Relaxed point defects in Sb2Zn4O9 (P-3c1)

Each is one defect in a periodic cell, named by the atoms that it adds and removes. Nearby atoms may have rearranged, and its site needn't be the most stable one. Unless it was free, the lattice is the bulk crystal's, which may come from another functional.

Zn in place of one Sb atom (O72Sb15Zn33, charge -2, atomic moments summing to 0.9 μB), loosely relaxed in r2SCAN:
120
Lattice="10.4114 0 0 5.2057 9.0165 0 0 0 13.9951" pbc="T T T"
Zn 5.203 3.006 0.293
Zn 10.414 2.974 0.333
Zn 7.778 7.523 0.329
Zn 13.029 7.524 0.327
O 8.554 2.963 1.141
O 3.564 5.928 1.143
O 3.475 0.123 1.163
O 8.671 0.12 1.162
O 0.972 1.433 1.181
O 6.182 1.455 1.202
O 3.371 2.924 1.2
O 6.051 4.635 1.196
O 11.251 4.629 1.195
O 8.791 5.973 1.197
O 11.179 7.431 1.199
O 5.966 7.465 1.179
Sb 7.81 4.513 2.014
Sb 13.005 4.506 2.015
Sb 10.405 9.009 2.014
Sb 10.393 0.002 2.141
Zn 7.81 1.502 2.642
Zn 2.58 1.494 2.654
Zn 5.201 6.027 2.652
Zn 10.408 6.007 2.71
O 9.591 1.319 3.412
O 4.459 7.664 3.42
O 1.512 0.049 3.468
O 4.467 1.282 3.489
O 7.055 3.234 3.482
O 12.262 3.246 3.492
O 4.077 4.5 3.487
O 9.295 4.481 3.488
O 7.085 5.786 3.49
O 12.289 5.816 3.486
O 9.641 7.737 3.496
O 11.872 9.002 3.497
Zn 5.203 3.008 4.337
Zn 13.148 7.587 4.344
Zn 10.399 2.843 4.351
Zn 7.681 7.577 4.355
Sb 7.822 4.519 4.97
Sb 12.994 4.521 4.97
Sb 10.403 9.003 4.976
Zn 5.248 9.009 5.157
O 5.971 1.571 5.794
O 11.158 1.681 5.846
O 3.577 3.059 5.788
O 8.761 3.061 5.808
O 6.063 4.372 5.788
O 11.258 4.433 5.8
O 8.619 6.074 5.799
O 13.786 6.071 5.807
O 6.263 7.494 5.842
O 11.391 7.559 5.807
O 8.669 8.91 5.81
O 13.832 8.854 5.851
Zn 2.54 1.504 6.628
Zn 7.838 1.47 6.637
Zn 5.225 6.042 6.638
Zn 10.417 6.015 6.72
Zn 10.425 2.976 7.247
Zn 7.762 7.509 7.235
Zn 5.206 3.002 7.272
Zn 13.044 7.542 7.255
O 1.76 0.131 8.212
O 6.941 0.114 8.213
O 4.218 1.462 8.194
O 9.412 1.457 8.225
O 1.841 2.949 8.217
O 7.033 2.917 8.201
O 4.367 4.63 8.194
O 9.585 4.604 8.208
O 6.843 5.945 8.22
O 12.046 5.999 8.209
O 4.441 7.42 8.226
O 9.606 7.428 8.2
Sb 2.614 4.527 9.011
Sb 7.823 4.488 9.011
Sb 5.208 9.015 9
Sb 10.389 9.01 9.003
Zn 2.596 1.512 9.626
Zn 7.804 1.487 9.633
Zn 5.225 6.011 9.636
Zn 10.41 6.009 9.657
O 3.721 0.002 10.498
O 0.738 1.277 10.501
O 5.937 1.276 10.499
O 3.347 3.231 10.502
O 8.549 3.217 10.502
O 6.335 4.5 10.505
O 11.541 4.516 10.502
O 3.352 5.791 10.502
O 8.555 5.778 10.506
O 5.949 7.74 10.503
O 11.14 7.734 10.498
O 14.144 9.011 10.505
Zn 5.207 3.003 11.339
Zn 10.418 3.005 11.345
Zn 7.808 7.506 11.345
Zn 13.01 7.516 11.344
Sb 5.198 0 11.984
Sb 2.608 4.51 11.986
Sb 7.811 4.498 11.988
Sb 5.208 9.014 11.994
O 4.425 1.58 12.795
O 9.641 1.587 12.78
O 6.826 3.035 12.793
O 12.038 3.054 12.799
O 4.365 4.387 12.795
O 9.568 4.386 12.792
O 7.038 6.078 12.798
O 12.236 6.089 12.788
O 14.631 7.548 12.779
O 9.428 7.553 12.793
O 6.971 8.891 12.78
O 12.156 8.894 12.795
Zn 2.583 1.495 13.727
Zn 7.824 1.486 13.724
Zn 5.209 6.03 13.729
Zn 10.409 6.009 13.728

Sb in place of one O atom (O71Sb17Zn32, charge +1), loosely relaxed in r2SCAN:
120
Lattice="10.4114 0 0 5.2057 9.0165 0 0 0 13.9951" pbc="T T T"
Sb 11.469 2.049 0.207
Zn 5.067 2.969 0.298
Zn 12.997 7.504 0.29
Zn 7.727 7.259 0.355
Zn 9.838 3.797 0.605
O 6.034 1.458 1.182
O 8.704 5.748 1.238
O 3.54 5.985 1.216
O 5.931 7.263 1.237
O 11.127 7.464 1.165
O 8.468 0.082 1.256
O 3.187 2.937 1.289
O 8.307 2.905 1.322
O 5.862 4.545 1.279
O 11.269 4.939 1.272
O 8.591 8.957 1.299
Sb 15.572 8.992 1.905
Sb 10.384 8.991 2.043
Sb 12.978 4.585 2.092
Sb 7.556 4.478 2.164
Zn 5.105 6.055 2.722
Zn 7.8 1.469 2.785
Zn 10.331 6.013 2.754
Zn 2.631 1.531 2.934
O 4.466 1.273 3.537
O 12.197 3.264 3.525
O 9.654 7.723 3.54
O 14.864 7.804 3.47
O 11.852 9.01 3.52
O 1.509 0.044 3.556
O 9.636 1.339 3.581
O 6.986 3.199 3.637
O 4.034 4.524 3.551
O 9.182 4.502 3.558
O 6.96 5.782 3.594
O 12.243 5.821 3.579
Zn 5.148 3.012 4.426
Zn 10.348 3.027 4.398
Zn 7.775 7.532 4.363
Zn 13.023 7.543 4.359
Sb 10.412 0.052 4.966
Sb 12.977 4.534 5.042
Sb 10.409 9.01 5.028
Sb 7.78 4.512 5.089
O 5.967 1.576 5.833
O 11.183 1.602 5.838
O 3.552 3.054 5.801
O 11.224 4.399 5.831
O 8.569 6.114 5.824
O 13.788 6.109 5.803
O 6.169 7.588 5.786
O 11.398 7.56 5.817
O 8.66 8.901 5.826
O 13.867 8.9 5.797
O 8.771 3.064 5.88
O 6.029 4.39 5.883
Zn 2.599 1.501 6.716
Zn 7.814 1.488 6.704
Zn 10.412 6.028 6.71
Zn 5.206 6.053 6.676
Zn 5.244 3.01 7.325
Zn 10.424 3 7.295
Zn 7.815 7.51 7.277
Zn 13.041 7.525 7.269
O 12.069 5.978 8.14
O 1.806 0.118 8.177
O 6.999 0.125 8.166
O 4.246 1.477 8.182
O 9.457 1.458 8.208
O 1.848 2.917 8.189
O 7.074 2.914 8.225
O 4.387 4.64 8.154
O 9.596 4.628 8.2
O 6.868 5.952 8.196
O 4.457 7.434 8.153
O 9.658 7.431 8.184
Sb 5.238 0.009 8.94
Sb 2.63 4.516 8.938
Sb 5.251 9.001 8.946
Sb 7.85 4.499 9.002
Zn 2.649 1.51 9.649
Zn 7.87 1.495 9.634
Zn 5.252 5.97 9.583
Zn 10.446 6.02 9.597
O 6.012 1.278 10.44
O 3.411 3.254 10.431
O 11.593 4.562 10.401
O 3.41 5.804 10.441
O 5.987 7.675 10.386
O 11.224 7.727 10.433
O 0.79 1.221 10.481
O 8.621 3.208 10.516
O 6.382 4.476 10.492
O 8.591 5.755 10.498
O 9.01 9.013 10.454
O 14.192 8.997 10.475
Zn 10.486 3.019 11.184
Zn 7.898 7.457 11.22
Zn 5.254 2.991 11.296
Zn 13.08 7.503 11.284
Sb 2.68 4.557 11.885
Sb 5.267 8.859 11.892
Sb 10.553 8.996 11.884
Sb 7.827 4.463 11.988
O 12.01 3.114 12.501
O 4.553 1.542 12.717
O 12.308 6.105 12.737
O 7.012 8.557 12.657
O 12.266 8.882 12.747
O 6.905 2.973 12.789
O 4.361 4.321 12.809
O 9.599 4.483 12.778
O 7.031 5.974 12.844
O 14.664 7.482 12.764
O 9.487 7.635 12.764
O 9.879 1.405 12.905
Zn 3.03 0.804 13.558
Zn 10.524 6.187 13.6
Zn 5.178 5.95 13.744
Zn 7.767 1.449 13.823

Sb in place of one O atom (O71Sb17Zn32, charge +3), loosely relaxed in r2SCAN:
120
Lattice="10.4114 0 0 5.2057 9.0165 0 0 0 13.9951" pbc="T T T"
Zn 5.193 2.953 0.264
Zn 7.813 7.486 0.266
Zn 12.955 7.495 0.273
O 8.499 0.072 1.242
O 3.388 0.155 1.219
O 6.172 1.453 1.218
O 3.27 2.854 1.244
O 8.622 2.997 1.185
O 5.971 4.517 1.225
O 11.289 4.626 1.221
O 8.786 5.938 1.193
O 3.598 5.994 1.174
O 6.03 7.13 1.201
O 11.108 7.417 1.172
Sb 5.25 8.851 1.692
Sb 2.694 4.548 1.997
Sb 7.71 4.55 1.984
Sb 10.38 9.007 2
Sb 10.436 2.852 2.249
Zn 7.747 1.38 2.733
Zn 5.201 6.017 2.731
Zn 10.429 6.087 2.674
Zn 2.708 1.46 2.816
O 9.482 4.346 3.323
O 14.919 7.838 3.406
O 4.523 1.273 3.516
O 7.131 3.236 3.504
O 12.218 3.224 3.503
O 4.095 4.487 3.491
O 7.132 5.761 3.507
O 12.31 5.773 3.482
O 9.651 7.741 3.493
O 11.868 8.946 3.498
O 1.544 0.075 3.571
O 9.609 1.584 3.686
Zn 13.068 7.529 4.339
Zn 5.216 2.976 4.364
Zn 7.819 7.541 4.366
Sb 0.057 0.011 4.923
Zn 10.358 3.009 5.039
Sb 2.632 4.548 5.012
Sb 7.719 4.502 5.037
Sb 10.439 8.988 5.011
O 8.624 6.046 5.73
O 13.912 8.91 5.743
O 5.993 1.574 5.787
O 3.567 3.042 5.771
O 5.97 4.392 5.783
O 13.823 6.13 5.77
O 6.201 7.539 5.758
O 11.424 7.534 5.801
O 8.691 8.874 5.823
O 11.2 1.502 5.944
O 11.326 4.448 5.883
O 8.667 3.122 5.97
Zn 7.794 1.447 6.724
Zn 2.644 1.484 6.725
Zn 10.411 6.035 6.742
Zn 5.209 6.05 6.727
Zn 5.204 3.002 7.301
Zn 7.804 7.53 7.284
Zn 13.026 7.51 7.279
Zn 10.433 2.983 7.643
O 1.772 0.108 8.235
O 6.971 0.111 8.178
O 4.227 1.454 8.18
O 1.87 2.928 8.243
O 7.014 2.914 8.21
O 4.378 4.643 8.183
O 9.573 4.633 8.236
O 6.83 5.971 8.154
O 12.052 5.979 8.207
O 4.439 7.423 8.212
O 9.637 7.422 8.18
O 9.417 1.435 8.251
Sb 2.643 4.541 9.005
Sb 7.779 4.508 8.977
Sb 5.225 8.984 9.023
Sb 10.415 9.005 8.973
Zn 2.642 1.506 9.658
Zn 7.791 1.472 9.658
Zn 5.217 6.016 9.666
Zn 10.403 6.024 9.659
O 0.761 1.273 10.517
O 5.942 1.268 10.473
O 3.362 3.248 10.494
O 8.529 3.215 10.476
O 6.318 4.5 10.484
O 11.562 4.529 10.488
O 3.363 5.801 10.519
O 8.521 5.774 10.455
O 5.968 7.739 10.536
O 11.148 7.728 10.476
O 8.933 9.015 10.484
O 14.16 9.009 10.515
Zn 10.414 3.022 10.931
Zn 5.219 2.995 11.307
Zn 7.829 7.493 11.289
Zn 13.018 7.514 11.334
Sb 10.415 9.008 11.939
Sb 2.635 4.512 11.977
Sb 7.786 4.51 11.951
Sb 5.203 9.013 11.997
O 9.586 4.522 12.674
O 9.594 1.543 12.84
O 4.499 1.586 12.78
O 6.879 3.041 12.815
O 12.121 2.993 12.76
O 4.363 4.348 12.827
O 7.042 6.089 12.768
O 12.233 6.052 12.816
O 9.373 7.605 12.777
O 14.641 7.574 12.842
O 12.144 8.841 12.775
O 6.892 8.952 12.945
Zn 2.732 1.489 13.639
Zn 10.409 3.112 13.645
Zn 7.754 1.409 13.714
Zn 5.213 5.969 13.661
Zn 10.38 6.106 13.654

Sb in place of one O atom (O71Sb17Zn32, charge +5), loosely relaxed in r2SCAN:
120
Lattice="10.4114 0 0 5.2057 9.0165 0 0 0 13.9951" pbc="T T T"
Zn 10.168 3.203 0.18
Zn 5.255 3.028 0.258
Zn 7.854 7.355 0.259
Zn 12.998 7.494 0.335
Sb 2.177 1.502 0.525
O 3.415 0.072 1.123
O 8.675 0.119 1.201
O 6.151 1.452 1.176
O 3.405 2.913 1.192
O 8.54 2.903 1.226
O 11.277 4.526 1.169
O 6.044 4.648 1.215
O 3.575 5.938 1.228
O 8.823 5.895 1.198
O 6.015 7.461 1.169
O 11.139 7.45 1.191
Sb 5.193 0.019 2.033
Sb 7.787 4.495 2.053
Sb 12.986 4.509 2.066
Sb 5.158 8.908 2.096
Zn 7.804 1.502 2.697
Zn 5.186 5.932 2.707
Zn 10.377 6.026 2.678
O 4.492 1.301 3.502
O 9.698 1.253 3.475
O 7.075 3.218 3.521
O 12.223 3.218 3.516
O 4.029 4.479 3.515
O 9.265 4.523 3.52
O 7.044 5.773 3.517
O 12.232 5.778 3.507
O 4.461 7.686 3.528
O 9.66 7.767 3.478
O 6.674 8.978 3.513
O 11.894 9.014 3.495
Zn 2.612 1.494 4.015
Zn 5.237 3.033 4.345
Zn 10.345 3.027 4.348
Zn 7.82 7.45 4.344
Zn 12.984 7.501 4.356
Sb 5.246 0.003 5.002
Sb 7.798 4.503 5.027
Sb 12.967 4.539 5.029
Sb 5.183 8.973 5.05
O 11.258 1.566 5.702
O 3.51 2.979 5.705
O 8.609 8.995 5.659
O 5.979 1.588 5.816
O 8.798 3.036 5.811
O 6.03 4.372 5.813
O 11.225 4.388 5.832
O 8.562 6.102 5.817
O 13.77 6.095 5.829
O 6.185 7.533 5.829
O 11.383 7.549 5.819
O 13.841 8.895 5.818
Zn 2.597 1.498 6.738
Zn 7.799 1.507 6.725
Zn 5.192 5.992 6.73
Zn 10.391 6.016 6.727
Zn 5.221 3.004 7.277
Zn 10.378 3.036 7.285
Zn 7.776 7.467 7.287
Zn 13.008 7.506 7.32
O 1.708 0.093 8.171
O 6.981 0.117 8.233
O 4.251 1.433 8.156
O 9.466 1.47 8.225
O 7.028 2.909 8.205
O 1.811 2.966 8.187
O 4.329 4.585 8.212
O 9.554 4.636 8.218
O 6.789 5.963 8.218
O 9.595 7.465 8.199
O 12.001 5.98 8.253
O 4.419 7.415 8.263
Sb 7.788 4.5 8.992
Sb 13.001 4.532 9.034
Sb 10.43 9.001 9.012
Sb 15.591 9.004 9.037
Zn 2.602 1.497 9.285
Zn 7.776 1.509 9.647
Zn 5.208 6.018 9.665
Zn 10.399 5.992 9.654
O 3.651 0.045 10.54
O 8.936 0.042 10.542
O 5.903 1.256 10.529
O 8.489 3.215 10.505
O 6.319 4.532 10.504
O 3.351 5.771 10.531
O 8.55 5.752 10.484
O 11.109 7.727 10.515
O 0.797 1.321 10.593
O 3.327 3.163 10.571
O 11.566 4.479 10.58
O 5.956 7.797 10.585
Zn 10.322 3.042 11.2
Zn 7.839 7.435 11.221
Zn 5.259 3.024 11.287
Zn 13 7.513 11.332
Zn 2.655 1.504 11.695
Sb 10.339 0.023 12.035
Sb 7.776 4.52 11.98
Sb 2.64 4.55 12.035
Sb 10.432 8.98 12.021
O 9.575 4.423 12.729
O 4.322 1.515 12.83
O 6.811 3.048 12.799
O 4.388 4.374 12.818
O 7.028 6.131 12.778
O 12.24 6.09 12.842
O 9.379 7.538 12.766
O 14.63 7.561 12.842
O 12.18 8.875 12.814
O 1.733 0.132 12.942
O 9.659 1.627 12.888
O 1.777 2.929 12.912
Zn 7.772 1.492 13.726
Zn 5.203 6.007 13.733
Zn 10.413 6.054 13.711

Sb in place of one O atom (O71Sb17Zn32, charge -1), loosely relaxed in r2SCAN:
120
Lattice="10.4114 0 0 5.2057 9.0165 0 0 0 13.9951" pbc="T T T"
Zn 13.018 7.561 0.213
Zn 5.246 3.032 0.254
Zn 10.377 3.076 0.252
Zn 7.797 7.521 0.307
O 0.949 1.536 0.943
O 5.913 7.396 1.034
O 3.586 0.138 1.093
O 8.652 0.158 1.126
O 3.391 3.167 1.064
O 11.224 7.439 1.149
O 6.219 1.476 1.163
O 8.569 2.964 1.167
O 6.041 4.63 1.213
O 11.238 4.708 1.163
O 3.581 6.07 1.155
O 8.76 5.985 1.256
Sb 10.407 0.052 1.91
Sb 7.782 4.493 2.032
Sb 12.988 4.687 1.992
Sb 10.506 9.008 2.005
Zn 2.799 1.885 2.32
Zn 7.841 1.503 2.664
Zn 10.374 5.97 2.654
Zn 5.222 6.089 2.653
O 12.228 3.362 3.419
Sb 2.051 0.039 3.547
O 4.652 1.296 3.475
O 9.608 1.331 3.5
O 7.037 3.155 3.493
O 9.258 4.46 3.524
O 4.055 4.552 3.471
O 12.243 5.857 3.497
O 9.86 7.707 3.515
O 14.816 7.681 3.524
O 11.984 9.014 3.499
O 7.024 5.651 3.56
Zn 10.428 2.927 4.348
Zn 5.159 3.033 4.333
Zn 13.035 7.504 4.335
Zn 8.047 7.103 4.568
Sb 5.296 0.007 4.991
Sb 7.772 4.325 5.002
Sb 12.982 4.51 4.955
Sb 15.579 8.953 5.104
O 3.543 3.02 5.738
O 6.009 1.58 5.844
O 8.775 2.95 5.85
O 6.02 4.304 5.822
O 11.238 4.379 5.774
O 13.756 6.042 5.831
O 11.411 7.534 5.829
O 8.582 5.868 5.905
O 8.792 8.887 5.909
O 13.824 8.858 5.881
O 11.096 1.611 5.98
O 6.121 7.48 6.059
Zn 2.576 1.491 6.702
Zn 5.159 5.929 6.736
Zn 10.437 5.979 6.732
Zn 7.796 1.46 6.789
Zn 5.192 2.959 7.283
Zn 10.398 2.979 7.319
Zn 12.999 7.496 7.295
Zn 7.738 7.509 7.379
O 1.74 0.132 8.246
O 6.924 0.094 8.224
O 4.197 1.462 8.218
O 1.834 2.927 8.203
O 7.012 2.907 8.238
O 4.352 4.598 8.185
O 9.569 4.585 8.232
O 6.812 5.929 8.244
O 12.011 5.959 8.196
O 9.595 7.402 8.217
O 9.375 1.448 8.257
O 4.371 7.413 8.269
Sb 7.807 4.481 9.028
Sb 13.008 4.506 8.995
Sb 10.37 9 9.006
Sb 15.584 9.002 9.017
Zn 2.577 1.51 9.66
Zn 7.778 1.49 9.705
Zn 5.208 6.003 9.666
Zn 10.397 6.001 9.668
O 5.91 1.274 10.497
O 11.128 1.276 10.494
O 3.337 3.237 10.484
O 8.537 3.222 10.521
O 6.328 4.501 10.511
O 11.534 4.515 10.478
O 8.542 5.775 10.504
O 13.743 5.792 10.465
O 5.922 7.734 10.498
O 11.115 7.735 10.494
O 8.906 9.014 10.498
O 14.114 9.014 10.499
Zn 5.197 3.01 11.311
Zn 10.414 3.01 11.316
Zn 7.784 7.5 11.333
Zn 12.986 7.519 11.289
Sb 5.172 0.009 11.984
Sb 10.38 0.007 11.974
Sb 7.808 4.508 11.993
Sb 13.021 4.533 11.959
O 9.588 1.598 12.728
O 12.023 3.083 12.737
O 4.374 4.428 12.748
O 14.591 7.561 12.742
O 6.948 8.873 12.746
O 4.4 1.609 12.771
O 6.815 3.051 12.791
O 9.564 4.412 12.802
O 7.047 6.084 12.79
O 12.23 6.105 12.754
O 9.409 7.551 12.781
O 12.139 8.917 12.767
Zn 2.541 1.502 13.573
Zn 7.804 1.515 13.698
Zn 5.203 6.03 13.678
Zn 10.412 6.049 13.704

Sb in place of one O atom (O71Sb17Zn32, charge +2, atomic moments summing to 0.8 μB), loosely relaxed in r2SCAN:
120
Lattice="10.4114 0 0 5.2057 9.0165 0 0 0 13.9951" pbc="T T T"
Sb 11.309 2.13 0.239
Zn 5.111 2.975 0.281
Zn 13.013 7.504 0.309
Zn 7.741 7.274 0.373
Zn 9.718 3.99 0.561
O 6.044 1.448 1.173
O 3.135 2.882 1.215
O 11.279 4.912 1.248
O 8.686 5.725 1.235
O 3.546 5.962 1.211
O 5.945 7.24 1.242
O 11.117 7.459 1.155
O 8.51 0.083 1.252
O 8.334 2.898 1.319
O 5.869 4.537 1.276
O 8.568 8.999 1.28
Sb 5.19 8.952 1.923
Sb 10.378 8.992 2.038
Sb 12.986 4.55 2.072
Sb 7.544 4.451 2.191
Zn 5.1 6.028 2.73
Zn 7.82 1.442 2.789
Zn 10.344 6.001 2.766
Zn 2.628 1.509 2.962
O 1.506 0.007 3.539
O 4.469 1.264 3.527
O 9.67 1.315 3.548
O 12.197 3.24 3.501
O 4.034 4.483 3.525
O 9.643 7.718 3.517
O 14.867 7.779 3.471
O 11.853 8.992 3.507
O 6.995 3.166 3.644
O 9.183 4.492 3.558
O 6.953 5.762 3.603
O 12.251 5.797 3.559
Zn 5.157 2.995 4.441
Zn 10.351 3.014 4.401
Zn 7.78 7.508 4.389
Zn 13.021 7.522 4.361
Sb 10.415 0.034 4.975
Sb 12.979 4.519 5.032
Sb 10.411 8.996 5.023
Sb 7.788 4.498 5.102
O 5.966 1.559 5.831
O 11.192 1.59 5.825
O 3.55 3.041 5.794
O 11.227 4.387 5.82
O 8.573 6.101 5.829
O 13.791 6.093 5.797
O 11.399 7.541 5.806
O 6.168 7.574 5.797
O 8.658 8.891 5.815
O 13.865 8.89 5.789
O 8.781 3.044 5.877
O 6.032 4.372 5.883
Zn 2.604 1.495 6.718
Zn 7.812 1.474 6.704
Zn 5.205 6.033 6.687
Zn 10.417 6.017 6.715
Zn 5.244 3.003 7.331
Zn 10.43 2.995 7.294
Zn 7.817 7.511 7.285
Zn 13.041 7.513 7.272
O 1.805 0.118 8.19
O 6.999 0.116 8.166
O 4.245 1.47 8.181
O 9.458 1.454 8.204
O 1.846 2.916 8.201
O 7.075 2.919 8.218
O 4.389 4.634 8.159
O 9.604 4.627 8.201
O 6.859 5.96 8.189
O 12.066 5.972 8.162
O 4.458 7.429 8.176
O 9.66 7.428 8.182
Sb 5.237 0.003 8.938
Sb 2.638 4.512 8.948
Sb 7.848 4.51 8.987
Sb 5.249 9.003 8.954
Zn 2.648 1.506 9.645
Zn 7.869 1.502 9.616
Zn 5.253 5.989 9.59
Zn 10.444 6.016 9.606
O 6.016 1.283 10.435
O 3.413 3.242 10.442
O 11.599 4.544 10.441
O 5.997 7.697 10.435
O 11.216 7.725 10.446
O 3.799 0.006 10.465
O 0.773 1.235 10.487
O 8.61 3.224 10.503
O 6.376 4.494 10.486
O 3.413 5.787 10.457
O 8.578 5.785 10.479
O 14.18 9.001 10.483
Zn 10.481 3.023 11.146
Zn 5.271 3.002 11.275
Zn 7.879 7.496 11.274
Zn 13.075 7.486 11.28
Sb 5.346 0 11.875
Sb 2.689 4.521 11.9
Sb 5.238 8.896 11.9
Sb 7.828 4.503 11.955
O 12.069 2.997 12.537
O 4.572 1.58 12.712
O 9.629 4.531 12.711
O 12.331 6.081 12.744
O 6.926 3.023 12.8
O 4.377 4.328 12.814
O 7.054 6.045 12.812
O 14.665 7.509 12.784
O 9.456 7.682 12.778
O 6.969 8.721 12.755
O 12.254 8.877 12.758
O 9.83 1.454 12.904
Zn 3.056 0.896 13.583
Zn 10.557 6.253 13.551
Zn 5.189 5.961 13.731
Zn 7.759 1.457 13.813

Sb in place of one O atom (O71Sb17Zn32, charge +4, atomic moments summing to 0.8 μB), loosely relaxed in r2SCAN:
120
Lattice="10.4114 0 0 5.2057 9.0165 0 0 0 13.9951" pbc="T T T"
Zn 10.244 3.139 0.181
Zn 5.323 3.069 0.279
Zn 7.817 7.296 0.325
Zn 12.992 7.483 0.348
Sb 2.456 1.469 0.404
O 8.573 0.082 1.243
O 6.125 1.438 1.191
O 8.575 2.885 1.227
O 3.531 2.958 1.223
O 11.315 4.499 1.155
O 6.094 4.638 1.222
O 3.586 5.923 1.185
O 8.857 5.868 1.223
O 5.993 7.368 1.177
O 11.16 7.402 1.227
O 8.666 8.976 1.224
Sb 5.202 9 1.975
Sb 2.614 4.503 2.052
Sb 7.821 4.466 2.071
Sb 10.445 8.991 2.074
Zn 7.839 1.471 2.725
Zn 5.22 5.997 2.675
Zn 10.402 6.005 2.711
O 4.52 1.281 3.539
O 9.69 1.28 3.534
O 7.096 3.2 3.536
O 12.251 3.228 3.502
O 4.064 4.511 3.513
O 9.288 4.51 3.54
O 7.071 5.759 3.527
O 12.264 5.784 3.494
O 4.49 7.74 3.471
O 9.697 7.743 3.537
O 11.912 9.006 3.534
O 6.717 8.982 3.563
Zn 2.63 1.499 3.93
Zn 5.248 3.04 4.338
Zn 7.825 7.458 4.347
Zn 13.041 7.506 4.338
Zn 10.36 3.011 4.357
Sb 7.806 4.509 5.037
Sb 12.986 4.544 5.01
Sb 5.196 8.983 4.997
Sb 10.467 9.011 5.042
O 11.242 1.573 5.733
O 3.528 2.98 5.685
O 8.647 8.957 5.738
O 5.995 1.587 5.844
O 8.794 3.053 5.844
O 6.036 4.373 5.821
O 11.241 4.396 5.809
O 8.572 6.102 5.831
O 13.785 6.097 5.812
O 6.178 7.541 5.828
O 13.861 8.889 5.819
O 11.408 7.546 5.852
Zn 2.594 1.501 6.682
Zn 7.817 1.502 6.727
Zn 5.197 6.01 6.717
Zn 10.4 6.012 6.727
Zn 5.234 3.012 7.276
Zn 10.372 3.033 7.274
Zn 7.78 7.493 7.275
Zn 12.999 7.534 7.292
O 1.808 2.994 8.141
O 1.691 0.106 8.168
O 4.251 1.451 8.168
O 9.437 1.479 8.216
O 7.02 2.925 8.233
O 4.326 4.599 8.197
O 9.554 4.644 8.223
O 6.791 5.977 8.214
O 11.995 6.01 8.222
O 4.393 7.424 8.242
O 9.585 7.477 8.231
O 6.957 0.137 8.277
Sb 5.196 0 9.044
Sb 7.789 4.522 9
Sb 12.987 4.558 8.997
Sb 15.565 9.011 9.017
Zn 2.579 1.526 9.227
Zn 5.198 6.029 9.645
Zn 7.75 1.523 9.661
Zn 10.378 6.018 9.652
O 8.898 0.049 10.535
O 11.156 1.329 10.548
O 3.313 3.17 10.524
O 8.488 3.22 10.512
O 6.317 4.549 10.502
O 11.548 4.517 10.513
O 8.535 5.768 10.505
O 13.747 5.794 10.5
O 11.074 7.75 10.54
O 5.909 7.787 10.538
O 3.622 0.052 10.569
O 5.837 1.285 10.603
Zn 10.335 3.068 11.216
Zn 5.229 3.085 11.256
Zn 7.772 7.443 11.293
Zn 12.959 7.54 11.34
Zn 2.543 1.524 11.617
Sb 10.314 0.002 12.016
Sb 7.774 4.5 11.991
Sb 13.03 4.583 11.991
Sb 10.359 8.974 12.056
O 9.564 4.396 12.748
O 1.718 0.004 12.803
O 6.791 3.019 12.793
O 12.125 3.012 12.775
O 4.375 4.366 12.769
O 7.012 6.093 12.794
O 12.217 6.114 12.812
O 9.359 7.511 12.807
O 14.583 7.552 12.819
O 12.108 8.897 12.835
O 9.657 1.594 12.904
O 4.112 1.452 12.962
Zn 5.182 6.006 13.728
Zn 10.415 6.019 13.733
Zn 7.778 1.458 13.783
